Relaxed structures: Bi(0001) on Ta2O5(111) (B-type pentoxide structure)

The metal film is strained to fit the substrate, and the learned potential PET-MAD placed it. DFT then relaxed the substrate's upper half and the film's two nearest planes, with the rest of the film rigid.

The strained film alone (36 Bi atoms), relaxed in r2SCAN+rVV10:
36
Lattice="-0.4528 7.3254 0 -13.6693 0 0 0 0 33.3795" pbc="T T F"
Bi -10.221 1.834 17.625
Bi -5.654 1.843 17.621
Bi -1.108 1.853 17.623
Bi -12.722 5.496 17.621
Bi -8.164 5.499 17.616
Bi -3.609 5.487 17.641
Bi -12.532 3.007 19.292
Bi -7.976 3.008 19.283
Bi -3.42 2.998 19.309
Bi -10.478 6.662 19.286
Bi -5.931 6.676 19.288
Bi -1.364 6.682 19.283
Bi -12.178 0.38 21.913
Bi -7.621 0.38 21.913
Bi -3.065 0.38 21.913
Bi -10.126 4.043 21.913
Bi -5.569 4.043 21.913
Bi -1.013 4.043 21.913
Bi -9.975 1.601 23.526
Bi -5.419 1.601 23.526
Bi -0.862 1.601 23.526
Bi -12.48 5.264 23.526
Bi -7.923 5.264 23.526
Bi -3.367 5.264 23.526
Bi -12.329 2.822 25.924
Bi -7.772 2.822 25.924
Bi -3.216 2.822 25.924
Bi -10.277 6.484 25.924
Bi -5.72 6.484 25.924
Bi -1.164 6.484 25.924
Bi -12.178 0.38 27.537
Bi -7.621 0.38 27.537
Bi -3.065 0.38 27.537
Bi -10.126 4.043 27.537
Bi -5.569 4.043 27.537
Bi -1.013 4.043 27.537

The substrate's slab alone (60 O and 24 Ta atoms), relaxed in r2SCAN+rVV10:
84
Lattice="-0.4528 7.3254 0 -13.6693 0 0 0 0 33.3795" pbc="T T F"
O -11.027 1.044 5.5
O -4.192 1.044 5.5
O -13.609 6.979 5.936
O -6.774 6.979 5.936
O -11.256 4.797 5.952
O -4.421 4.797 5.952
O -13.083 2.85 6.247
O -6.248 2.85 6.247
Ta -11.179 2.67 6.421
Ta -4.344 2.67 6.421
O -9.194 2.781 6.409
O -2.36 2.781 6.409
Ta -11.599 6.576 6.381
Ta -4.764 6.576 6.381
O -9.735 6.971 7.013
O -2.901 6.971 7.013
O -7.863 4.953 7.202
O -1.029 4.953 7.202
Ta -7.879 6.835 7.433
Ta -1.045 6.835 7.433
Ta -7.709 3.128 7.468
Ta -0.874 3.128 7.468
O -12.482 6.394 7.989
O -5.647 6.394 7.989
O -11.288 2.05 8.138
O -4.453 2.05 8.138
O -7.032 1.28 8.318
O -0.198 1.28 8.318
O -13.081 3.772 9.036
O -6.247 3.772 9.036
O -8.824 3.111 9.109
O -1.99 3.111 9.109
O -7.891 6.126 9.492
O -1.056 6.126 9.492
Ta -12.45 1.891 9.84
Ta -5.615 1.891 9.84
O -10.755 5.445 9.83
O -3.92 5.445 9.83
Ta -12.662 5.528 9.813
Ta -5.827 5.528 9.813
O -12.114 0.135 10.263
O -5.28 0.135 10.263
O -9.238 0.711 10.404
O -2.403 0.711 10.404
O -11.067 2.734 10.811
Ta -9.141 2.683 10.839
O -4.232 2.734 10.811
Ta -2.306 2.683 10.839
Ta -9.334 6.288 10.827
Ta -2.499 6.288 10.827
O -7.092 2.06 11.168
O -0.258 2.06 11.168
O -8.721 4.407 11.632
O -1.886 4.407 11.632
O -12.985 5.067 11.561
O -6.15 5.067 11.561
O -7.935 6.898 12.345
O -1.101 6.898 12.345
O -10.511 6.123 12.532
O -3.676 6.123 12.532
O -9.328 1.796 12.663
O -2.493 1.796 12.663
Ta -7.096 1.354 13.222
Ta -0.262 1.354 13.222
Ta -7.249 5.06 13.211
Ta -0.414 5.06 13.211
O -7.101 3.235 13.466
O -0.267 3.235 13.466
O -12.075 1.213 13.639
O -5.24 1.213 13.639
Ta -10.617 5.515 14.248
Ta -3.783 5.515 14.248
Ta -10.212 1.607 14.268
Ta -3.377 1.607 14.268
O -12.605 5.409 14.27
O -5.771 5.409 14.27
O -8.715 5.336 14.426
O -1.88 5.336 14.426
O -8.198 1.205 14.716
O -1.363 1.205 14.716
O -10.549 3.386 14.707
O -3.714 3.386 14.707
O -10.776 7.147 15.161
O -3.941 7.147 15.161

The strained film alone (36 Bi atoms), relaxed in r2SCAN+rVV10:
36
Lattice="-0.4528 7.3254 0 -13.6693 0 0 0 0 33.3795" pbc="T T F"
Bi -10.329 2.872 16.897
Bi -5.773 2.872 16.897
Bi -1.216 2.872 16.897
Bi -12.834 6.535 16.897
Bi -8.277 6.535 16.897
Bi -3.721 6.535 16.897
Bi -10.141 0.377 18.563
Bi -5.584 0.377 18.563
Bi -1.028 0.377 18.563
Bi -12.645 4.04 18.563
Bi -8.089 4.04 18.563
Bi -3.532 4.04 18.563
Bi -12.236 1.38 21.246
Bi -7.68 1.38 21.246
Bi -3.123 1.38 21.246
Bi -10.184 5.043 21.246
Bi -5.628 5.043 21.246
Bi -1.072 5.043 21.246
Bi -10.034 2.601 22.859
Bi -5.477 2.601 22.859
Bi -0.921 2.601 22.859
Bi -12.538 6.264 22.859
Bi -7.982 6.264 22.859
Bi -3.425 6.264 22.859
Bi -9.883 0.16 25.257
Bi -5.326 0.16 25.257
Bi -0.77 0.16 25.257
Bi -12.387 3.822 25.257
Bi -7.831 3.822 25.257
Bi -3.274 3.822 25.257
Bi -12.236 1.38 26.87
Bi -7.68 1.38 26.87
Bi -3.123 1.38 26.87
Bi -10.184 5.043 26.87
Bi -5.628 5.043 26.87
Bi -1.072 5.043 26.87
